Relaxed structures: P-3m1 MgBe2N2(10-11) on I-42m Cu2CdGeTe4(103)

4 cells of MgBe2N2(10-11) on 1 of Cu2CdGeTe4(103), with [1-210] along [010]; the film is strained by +4.7% and −2.9% in the plane and −0.2% along its normal. The learned potential PET-MAD placed the film on the substrate, for up to three pairs of terminations. DFT then relaxed up to 6 Å on each side of the interface, with the rest of the substrate held and the rest of the film rigid, and the same atoms of each slab alone.

The interface (56 Be, 7 Cd, 14 Cu, 7 Ge, 28 Mg, 56 N and 28 Te atoms), relaxed in r2SCAN+rVV10:
196
Lattice="6.1527 0 0 -3.0763 10.991 0 0 0 53.76" pbc="T T F"
Te 1.356 1.466 7.231
Te -1.518 8.218 8.063
Ge -2.588 10.467 8.418
Te 4.886 4.279 8.849
Cd 3.135 2.147 9.342
Cu 3.491 6.329 9.261
Te 1.53 10.705 9.957
Cu -0.141 8.735 10.185
Te 1.401 6.702 10.557
Ge 0.008 4.538 11.095
Te 1.484 2.442 11.665
Cu -0.011 0.377 11.921
Te -1.474 9.409 12.277
Cd 3.076 7.142 12.769
Te 4.702 4.884 13.266
Cu 3.076 2.938 13.604
Te 4.527 0.844 13.847
Ge 0 9.725 14.439
Te 1.45 7.614 15.032
Cu 0 5.521 15.275
Te 1.626 3.575 15.613
Cd 0 1.317 16.11
Te -1.45 10.05 16.608
Cu 3.076 8.104 16.945
Te -1.626 6.011 17.188
Ge 3.076 3.9 17.781
Te 4.527 1.789 18.373
Cu 0 10.687 18.616
Te 1.626 8.741 18.954
Cd 0 6.483 19.451
Te 1.626 4.225 19.949
Cu 0 2.279 20.287
Te 1.45 0.186 20.529
Ge 3.076 9.066 21.122
Te -1.626 6.956 21.715
Cu 3.076 4.862 21.957
Te 4.702 2.917 22.295
Cd 3.076 0.658 22.793
Te 1.626 9.391 23.29
Cu 0 7.445 23.628
Te 1.45 5.352 23.871
Ge 0 3.242 24.463
Te 1.435 1.128 25.031
Cu 3.055 10.028 25.32
Te -1.446 8.071 25.611
Cd 3.062 5.839 26.17
Te 4.621 3.505 26.601
Cu 2.838 1.661 27.082
Te 1.35 10.607 27.154
Ge 0.073 8.361 27.75
Cu 0.353 3.973 28.144
Te 1.435 6.205 28.485
Cd 0.519 0.269 28.688
Te 1.95 2.495 29.324
Te -1.601 8.806 29.652
Cu 3.01 6.812 30.366
Be 3.197 0.148 32.119
Be 0.125 0.155 32.139
Be -1.368 5.639 32.084
Be 1.601 5.633 32.06
N 3.198 6.425 32.293
N 1.659 0.915 32.426
N 4.739 0.933 32.385
Mg 0.126 2.585 32.42
Mg 3.186 2.576 32.386
N 0.116 6.429 32.404
Mg -1.37 8.112 32.467
Mg 1.619 8.116 32.496
N 1.651 4.139 32.715
N 4.732 4.137 32.697
N 3.191 9.625 32.741
N 0.138 9.639 32.77
Be 3.182 4.857 33.202
Be 0.125 4.869 33.257
Be -1.408 10.382 33.27
Be 1.654 10.384 33.264
Be 1.66 1.29 34.15
Be 4.735 1.299 34.146
Be 0.116 6.777 34.15
Be 3.199 6.799 34.177
N 0.12 2.085 34.671
N 3.198 2.084 34.671
N -1.423 7.571 34.664
N 1.665 7.57 34.664
Mg 1.66 3.645 34.805
Mg 4.73 3.648 34.802
Mg 0.122 9.163 34.831
Mg 3.199 9.166 34.822
N 3.197 5.262 34.923
N 0.117 5.249 34.96
N -1.419 10.746 34.977
N 1.664 10.755 34.97
Be 0.119 0.557 35.479
Be 3.199 0.557 35.478
Be -1.413 6.041 35.471
Be 1.653 6.041 35.469
Be 0.121 2.414 36.408
Be 3.197 2.414 36.408
Be -1.417 7.91 36.408
Be 1.659 7.91 36.408
N 1.658 3.21 36.942
N 4.734 3.21 36.942
N 0.12 8.706 36.942
N 3.196 8.706 36.942
Mg 0.121 4.794 37.074
Mg 3.197 4.794 37.074
Mg -1.417 10.289 37.074
Mg 1.659 10.289 37.074
N 0.121 0.882 37.203
N 3.197 0.882 37.203
N -1.417 6.378 37.203
N 1.659 6.378 37.203
Be 1.658 1.677 37.736
Be 4.734 1.677 37.736
Be 0.12 7.173 37.736
Be 3.196 7.173 37.736
Be 1.659 3.525 38.676
Be 4.735 3.525 38.676
Be 0.121 9.021 38.676
Be 3.197 9.021 38.676
N 0.12 4.321 39.21
N 3.196 4.321 39.21
N -1.418 9.817 39.21
N 1.658 9.817 39.21
Mg 0.121 0.409 39.342
Mg 3.197 0.409 39.342
Mg -1.417 5.904 39.342
Mg 1.659 5.904 39.342
N 1.659 1.993 39.471
N 4.735 1.993 39.471
N 0.121 7.489 39.471
N 3.197 7.489 39.471
Be 0.12 2.788 40.004
Be 3.196 2.788 40.004
Be -1.419 8.284 40.004
Be 1.658 8.284 40.004
Be 0.121 4.636 40.943
Be 3.197 4.636 40.943
Be -1.417 10.132 40.943
Be 1.659 10.132 40.943
N -1.418 5.432 41.477
N 1.658 5.432 41.477
N -2.957 10.928 41.477
N 0.12 10.928 41.477
Mg 1.659 1.52 41.609
Mg 4.735 1.52 41.609
Mg 0.121 7.016 41.609
Mg 3.197 7.016 41.609
N 0.121 3.104 41.738
N 3.197 3.104 41.738
N -1.417 8.6 41.738
N 1.659 8.6 41.738
Be 1.658 3.899 42.272
Be 4.734 3.899 42.272
Be 0.119 9.395 42.272
Be 3.196 9.395 42.272
Be 0.119 0.266 43.198
Be 3.196 0.266 43.198
Be -1.419 5.761 43.198
Be 1.658 5.761 43.198
N 1.657 1.061 43.71
N 4.734 1.061 43.71
N 0.119 6.556 43.71
N 3.195 6.556 43.71
Mg 0.12 2.651 43.86
Mg 3.196 2.651 43.86
Mg -1.418 8.146 43.86
Mg 1.658 8.146 43.86
N 1.657 4.233 44.001
N 4.734 4.233 44.001
N 0.119 9.729 44.001
N 3.196 9.729 44.001
Be 0.118 5.028 44.526
Be 3.194 5.028 44.526
Be -1.421 10.523 44.526
Be 1.656 10.523 44.526
Be 1.656 1.429 45.433
Be 4.732 1.429 45.433
Be 0.118 6.924 45.433
Be 3.194 6.924 45.433
N 0.118 2.168 45.956
N 3.194 2.168 45.956
N -1.42 7.664 45.956
N 1.656 7.664 45.956
Mg 1.658 3.721 46.188
Mg 4.734 3.721 46.188
Mg 0.12 9.217 46.188
Mg 3.196 9.217 46.188
N 0.117 5.371 46.277
N 3.193 5.371 46.277
N -1.421 10.866 46.277
N 1.655 10.866 46.277
Be 0.116 0.645 46.563
Be 3.192 0.645 46.563
Be -1.423 6.141 46.563
Be 1.654 6.141 46.563

The slab of I-42m Cu2CdGeTe4(103) alone (7 Cd, 14 Cu, 7 Ge and 28 Te atoms), relaxed in r2SCAN+rVV10:
56
Lattice="6.1527 0 0 -3.0763 10.991 0 0 0 35.84" pbc="T T F"
Te 1.356 1.466 6.554
Te -1.518 8.218 7.386
Ge -2.588 10.467 7.742
Te 4.886 4.279 8.172
Cu 3.491 6.329 8.584
Cd 3.135 2.147 8.665
Te 1.53 10.705 9.28
Cu -0.141 8.735 9.508
Te 1.401 6.702 9.88
Ge 0.008 4.538 10.418
Te 1.484 2.442 10.988
Cu -0.011 0.377 11.244
Te -1.474 9.409 11.6
Cd 3.076 7.142 12.092
Te 4.702 4.884 12.589
Cu 3.076 2.938 12.927
Te 4.527 0.844 13.17
Ge 0 9.725 13.762
Te 1.45 7.614 14.355
Cu 0 5.521 14.598
Te 1.626 3.575 14.936
Cd 0 1.317 15.433
Te -1.45 10.05 15.931
Cu 3.076 8.104 16.268
Te -1.626 6.011 16.511
Ge 3.076 3.9 17.104
Te 4.527 1.789 17.697
Cu 0 10.687 17.939
Te 1.626 8.741 18.277
Cd 0 6.483 18.774
Te 1.626 4.225 19.272
Cu 0 2.279 19.61
Te 1.45 0.186 19.852
Ge 3.076 9.066 20.445
Te -1.626 6.956 21.038
Cu 3.076 4.862 21.28
Te 4.702 2.917 21.618
Cd 3.076 0.658 22.116
Te 1.626 9.391 22.613
Cu 0 7.445 22.951
Te 1.45 5.352 23.194
Ge 0 3.242 23.787
Te 1.46 1.137 24.369
Cu 3.065 10.049 24.628
Te -1.452 8.1 24.964
Cd 3.074 5.839 25.495
Te 4.617 3.474 25.917
Cu 2.825 1.628 26.48
Te 1.421 10.595 26.508
Ge 0.099 8.376 27.093
Cu 0.454 3.567 27.397
Te 1.261 6.06 27.695
Cd 0.609 0.142 28.1
Cu 3.173 7.291 28.521
Te 2.047 2.36 28.798
Te -1.272 8.829 29.275

The strained slab of P-3m1 MgBe2N2(10-11) alone (56 Be, 28 Mg and 56 N atoms), relaxed in r2SCAN+rVV10:
140
Lattice="6.1527 0 0 -3.0763 10.991 0 0 0 28" pbc="T T F"
Be 0.115 0.164 6.773
Be 3.191 0.164 6.773
Be -1.423 5.659 6.773
Be 1.653 5.659 6.773
N 1.653 0.937 7.047
N 4.73 0.937 7.047
N 0.115 6.433 7.047
N 3.192 6.433 7.047
Mg 0.115 2.585 7.148
Mg 3.192 2.585 7.148
Mg -1.423 8.081 7.148
Mg 1.653 8.081 7.148
N 1.653 4.134 7.369
N 4.73 4.134 7.369
N 0.115 9.63 7.369
N 3.191 9.63 7.369
Be 0.115 4.878 7.896
Be 3.192 4.878 7.896
Be -1.423 10.373 7.896
Be 1.653 10.373 7.896
Be 1.653 1.285 8.812
Be 4.73 1.285 8.812
Be 0.115 6.78 8.812
Be 3.192 6.78 8.812
N 0.115 2.078 9.329
N 3.192 2.078 9.329
N -1.423 7.573 9.329
N 1.653 7.573 9.329
Mg 1.653 3.657 9.477
Mg 4.73 3.657 9.477
Mg 0.115 9.153 9.477
Mg 3.192 9.153 9.477
N 0.115 5.248 9.613
N 3.192 5.248 9.613
N -1.423 10.743 9.613
N 1.653 10.743 9.613
Be 0.115 0.548 10.136
Be 3.192 0.548 10.136
Be -1.423 6.044 10.136
Be 1.653 6.044 10.136
Be 0.116 2.411 11.068
Be 3.192 2.411 11.068
Be -1.423 7.906 11.068
Be 1.654 7.906 11.068
N 1.653 3.207 11.602
N 4.729 3.207 11.602
N 0.115 8.702 11.602
N 3.191 8.702 11.602
Mg 0.115 4.79 11.734
Mg 3.192 4.79 11.734
Mg -1.423 10.286 11.734
Mg 1.653 10.286 11.734
N 0.116 0.879 11.863
N 3.192 0.879 11.863
N -1.423 6.374 11.863
N 1.654 6.374 11.863
Be 1.652 1.673 12.396
Be 4.729 1.673 12.396
Be 0.114 7.169 12.396
Be 3.19 7.169 12.396
Be 1.654 3.522 13.335
Be 4.73 3.522 13.335
Be 0.116 9.017 13.335
Be 3.192 9.017 13.335
N 0.115 4.318 13.869
N 3.191 4.318 13.869
N -1.424 9.813 13.869
N 1.653 9.813 13.869
Mg 0.115 0.406 14.001
Mg 3.192 0.406 14.001
Mg -1.423 5.901 14.001
Mg 1.653 5.901 14.001
N 1.654 1.99 14.13
N 4.73 1.99 14.13
N 0.116 7.485 14.13
N 3.192 7.485 14.13
Be 0.114 2.784 14.664
Be 3.191 2.784 14.664
Be -1.424 8.28 14.664
Be 1.652 8.28 14.664
Be 0.116 4.633 15.603
Be 3.192 4.633 15.603
Be -1.423 10.128 15.603
Be 1.654 10.128 15.603
N -1.424 5.429 16.137
N 1.653 5.429 16.137
N -2.962 10.924 16.137
N 0.115 10.924 16.137
Mg 1.653 1.516 16.269
Mg 4.73 1.516 16.269
Mg 0.115 7.012 16.269
Mg 3.192 7.012 16.269
N 0.116 3.101 16.398
N 3.192 3.101 16.398
N -1.423 8.596 16.398
N 1.654 8.596 16.398
Be 1.652 3.895 16.931
Be 4.729 3.895 16.931
Be 0.114 9.391 16.931
Be 3.191 9.391 16.931
Be 0.114 0.262 17.857
Be 3.19 0.262 17.857
Be -1.424 5.758 17.857
Be 1.652 5.758 17.857
N 1.652 1.057 18.369
N 4.728 1.057 18.369
N 0.114 6.553 18.369
N 3.19 6.553 18.369
Mg 0.115 2.647 18.52
Mg 3.191 2.647 18.52
Mg -1.423 8.143 18.52
Mg 1.653 8.143 18.52
N 1.652 4.23 18.66
N 4.729 4.23 18.66
N 0.114 9.725 18.66
N 3.19 9.725 18.66
Be 0.112 5.024 19.186
Be 3.189 5.024 19.186
Be -1.426 10.52 19.186
Be 1.65 10.52 19.186
Be 1.651 1.425 20.093
Be 4.727 1.425 20.093
Be 0.113 6.921 20.093
Be 3.189 6.921 20.093
N 0.113 2.165 20.616
N 3.189 2.165 20.616
N -1.426 7.66 20.616
N 1.651 7.66 20.616
Mg 1.653 3.718 20.848
Mg 4.729 3.718 20.848
Mg 0.115 9.213 20.848
Mg 3.191 9.213 20.848
N 0.111 5.367 20.937
N 3.188 5.367 20.937
N -1.427 10.863 20.937
N 1.65 10.863 20.937
Be 0.11 0.642 21.223
Be 3.187 0.642 21.223
Be -1.428 6.137 21.223
Be 1.649 6.137 21.223

The interface (56 Be, 7 Cd, 14 Cu, 7 Ge, 28 Mg, 56 N and 28 Te atoms), relaxed in r2SCAN+rVV10:
196
Lattice="6.1527 0 0 -3.0763 10.991 0 0 0 53.76" pbc="T T F"
Te 1.83 9.963 7.305
Te 2.092 5.417 7.794
Cu 3.175 0.486 8.089
Cd 0.636 7.652 8.475
Te 1.257 1.73 8.905
Cu 0.455 4.257 9.188
Ge 3.171 10.418 9.493
Cu 2.824 6.182 10.121
Te -1.648 8.208 10.058
Te 4.619 4.325 10.683
Cd 3.081 1.967 11.089
Te 1.623 10.698 11.622
Cu -0.014 8.744 11.949
Te 1.45 6.663 12.234
Ge 0 4.559 12.8
Te 1.45 2.448 13.393
Cu 0 0.354 13.635
Te -1.45 9.4 13.973
Cd 3.076 7.142 14.471
Te 4.702 4.884 14.968
Cu 3.076 2.938 15.306
Te 4.527 0.844 15.549
Ge 0 9.725 16.142
Te 1.45 7.614 16.734
Cu 0 5.521 16.977
Te 1.626 3.575 17.315
Cd 0 1.317 17.812
Te -1.45 10.05 18.31
Cu 3.076 8.104 18.648
Te -1.626 6.011 18.89
Ge 3.076 3.9 19.483
Te 4.527 1.789 20.076
Cu 0 10.687 20.318
Te 1.626 8.741 20.656
Cd 0 6.483 21.154
Te 1.626 4.225 21.651
Cu 0 2.279 21.989
Te 1.45 0.186 22.232
Ge 3.076 9.066 22.824
Te -1.626 6.956 23.417
Cu 3.076 4.862 23.66
Te 4.702 2.917 23.997
Cd 3.041 0.692 24.519
Te 1.613 9.435 24.978
Cu 0.039 7.451 25.267
Te 1.471 5.376 25.546
Ge 0.013 3.273 26.179
Te 1.452 1.14 26.794
Cu 3.038 10.043 27.005
Te -1.405 8.185 27.229
Cd 3.263 5.878 27.745
Cu 3.529 1.472 28.131
Te 4.819 3.618 28.38
Te 1.636 10.48 29.071
Ge -0.085 8.51 29.546
Te 1.186 6.214 29.554
Be 0.739 3.003 32.018
Be 3.815 3.001 32.026
Be -0.819 8.489 31.969
Be 2.288 8.514 32.06
N -0.803 3.774 32.319
N 2.281 3.774 32.32
N -2.34 9.28 32.334
N 0.748 9.268 32.34
Mg 2.277 10.949 32.261
Mg 0.728 5.426 32.351
Mg 3.812 5.426 32.395
Mg -0.802 10.918 32.392
N 0.74 1.48 32.623
N 3.812 1.478 32.631
N -0.812 6.979 32.658
N 2.284 6.992 32.68
Be 2.279 2.223 33.152
Be 5.352 2.217 33.154
Be 0.717 7.729 33.169
Be 3.838 7.73 33.171
Be -0.798 4.122 34.068
Be 2.272 4.123 34.068
Be -2.352 9.633 34.07
Be 0.747 9.63 34.077
N 0.737 4.915 34.598
N 3.813 4.916 34.6
N -0.8 10.414 34.6
N 2.275 10.41 34.603
Mg 0.733 0.998 34.727
Mg 3.819 0.997 34.727
Mg -0.8 6.485 34.742
Mg 2.271 6.485 34.746
N 2.275 2.588 34.882
N 5.353 2.587 34.881
N 0.733 8.087 34.892
N 3.812 8.09 34.892
Be 0.738 3.384 35.397
Be 3.813 3.384 35.395
Be -0.799 8.883 35.394
Be 2.276 8.882 35.399
Be 0.736 5.246 36.335
Be 3.813 5.246 36.335
Be -0.802 10.741 36.335
Be 2.274 10.741 36.335
N 0.735 0.547 36.87
N 3.812 0.547 36.87
N -0.803 6.042 36.87
N 2.273 6.042 36.87
Mg 2.274 2.13 37.002
Mg 5.351 2.13 37.002
Mg 0.736 7.625 37.002
Mg 3.812 7.625 37.002
N 0.736 3.714 37.13
N 3.813 3.714 37.13
N -0.802 9.209 37.13
N 2.275 9.209 37.13
Be -0.803 4.509 37.664
Be 2.273 4.509 37.664
Be -2.341 10.004 37.664
Be 0.735 10.004 37.664
Be 0.736 0.861 38.603
Be 3.813 0.861 38.603
Be -0.802 6.357 38.603
Be 2.275 6.357 38.603
N 2.273 1.657 39.137
N 5.35 1.657 39.137
N 0.735 7.153 39.137
N 3.812 7.153 39.137
Mg 0.736 3.241 39.269
Mg 3.812 3.241 39.269
Mg -0.802 8.736 39.269
Mg 2.274 8.736 39.269
N -0.802 4.825 39.398
N 2.275 4.825 39.398
N -2.34 10.32 39.398
N 0.736 10.32 39.398
Be 2.273 0.124 39.931
Be 5.349 0.124 39.931
Be 0.735 5.62 39.931
Be 3.811 5.62 39.931
Be 2.275 1.972 40.871
Be 5.351 1.972 40.871
Be 0.736 7.468 40.871
Be 3.813 7.468 40.871
N 0.735 2.768 41.405
N 3.812 2.768 41.405
N -0.803 8.264 41.405
N 2.273 8.264 41.405
Mg -0.802 4.352 41.537
Mg 2.274 4.352 41.537
Mg -2.34 9.847 41.537
Mg 0.736 9.847 41.537
N 2.275 0.44 41.666
N 5.351 0.44 41.666
N 0.736 5.936 41.666
N 3.813 5.936 41.666
Be 0.735 1.235 42.199
Be 3.811 1.235 42.199
Be -0.803 6.731 42.199
Be 2.273 6.731 42.199
Be 0.735 3.098 43.125
Be 3.811 3.098 43.125
Be -0.803 8.593 43.125
Be 2.273 8.593 43.125
N -0.804 3.893 43.637
N 2.273 3.893 43.637
N -2.342 9.388 43.637
N 0.734 9.388 43.637
Mg 0.736 5.482 43.788
Mg 3.812 5.482 43.788
Mg -0.803 10.978 43.788
Mg 2.274 10.978 43.788
N 0.735 1.569 43.928
N 3.811 1.569 43.928
N -0.803 7.065 43.928
N 2.273 7.065 43.928
Be 2.271 2.364 44.454
Be 5.348 2.364 44.454
Be 0.733 7.859 44.454
Be 3.809 7.859 44.454
Be -0.805 4.261 45.36
Be 2.272 4.261 45.36
Be -2.343 9.756 45.36
Be 0.733 9.756 45.36
N 0.733 5 45.884
N 3.81 5 45.884
N -0.805 10.496 45.884
N 2.272 10.496 45.884
Mg 0.735 1.057 46.116
Mg 3.812 1.057 46.116
Mg -0.803 6.553 46.116
Mg 2.273 6.553 46.116
N 2.27 2.707 46.205
N 5.347 2.707 46.205
N 0.732 8.203 46.205
N 3.808 8.203 46.205
Be 0.731 3.477 46.49
Be 3.807 3.477 46.49
Be -0.807 8.973 46.49
Be 2.269 8.973 46.49

The slab of I-42m Cu2CdGeTe4(103) alone (7 Cd, 14 Cu, 7 Ge and 28 Te atoms), relaxed in r2SCAN+rVV10:
56
Lattice="6.1527 0 0 -3.0763 10.991 0 0 0 35.84" pbc="T T F"
Te 1.83 9.963 6.559
Te 2.092 5.417 7.048
Cu 3.175 0.486 7.343
Cd 0.636 7.652 7.729
Te 1.257 1.73 8.159
Cu 0.455 4.257 8.443
Ge 3.171 10.418 8.747
Te -1.648 8.208 9.312
Cu 2.824 6.182 9.375
Te 4.619 4.325 9.937
Cd 3.081 1.967 10.343
Te 1.623 10.698 10.876
Cu -0.014 8.744 11.203
Te 1.45 6.663 11.488
Ge 0 4.559 12.054
Te 1.45 2.448 12.647
Cu 0 0.354 12.89
Te -1.45 9.4 13.228
Cd 3.076 7.142 13.725
Te 4.702 4.884 14.223
Cu 3.076 2.938 14.56
Te 4.527 0.844 14.803
Ge 0 9.725 15.396
Te 1.45 7.614 15.989
Cu 0 5.521 16.231
Te 1.626 3.575 16.569
Cd 0 1.317 17.067
Te -1.45 10.05 17.564
Cu 3.076 8.104 17.902
Te -1.626 6.011 18.144
Ge 3.076 3.9 18.737
Te 4.527 1.789 19.33
Cu 0 10.687 19.573
Te 1.626 8.741 19.91
Cd 0 6.483 20.408
Te 1.626 4.225 20.905
Cu 0 2.279 21.243
Te 1.45 0.186 21.486
Ge 3.076 9.066 22.078
Te -1.626 6.956 22.671
Cu 3.076 4.862 22.914
Te 4.702 2.917 23.252
Cd 3.068 0.675 23.748
Te 1.603 9.392 24.24
Cu -0.007 7.43 24.582
Te 1.474 5.36 24.844
Ge -0.003 3.266 25.43
Te 1.404 1.104 25.984
Cu 2.955 10.06 26.316
Te -1.524 8.096 26.546
Cd 3.129 5.68 27.149
Cu 3.485 1.462 27.28
Te 4.848 3.535 27.667
Ge 0.444 8.313 28.165
Te 1.565 10.555 28.417
Te 1.413 6.345 29.305
